Relaxed point defects in WB (Pnma)

Each is one defect in a periodic cell, named by the atoms that it adds and removes. Nearby atoms may have rearranged, and its site needn't be the most stable one. Unless it was free, the lattice is the bulk crystal's, which may come from another functional.

One interstitial H atom (B8HW8), relaxed in r2SCAN with the lattice free:
17
Lattice="-0.0205 -3.0612 -4.5076 0.0205 -3.0613 4.5076 -6.1048 3.0613 -0.0273" pbc="T T T"
B -0.204 -3.835 -2.798
W -1.984 -2.272 -2.822
W -4.185 -0.774 -1.859
B -5.957 0.744 -1.894
W -1.114 -0.774 -0.551
W -1.064 -3.835 -0.541
B -2.888 -2.292 -0.523
B -2.888 0.745 -0.523
B -3.288 -0.774 0.347
B -3.266 -3.835 0.377
W -5.025 -2.31 0.398
W -5.025 0.762 0.398
B -0.213 -3.835 1.727
W -1.964 -2.337 1.686
H -2.361 -0.774 2.569
B -5.936 0.77 2.614
W -4.249 -0.774 2.663
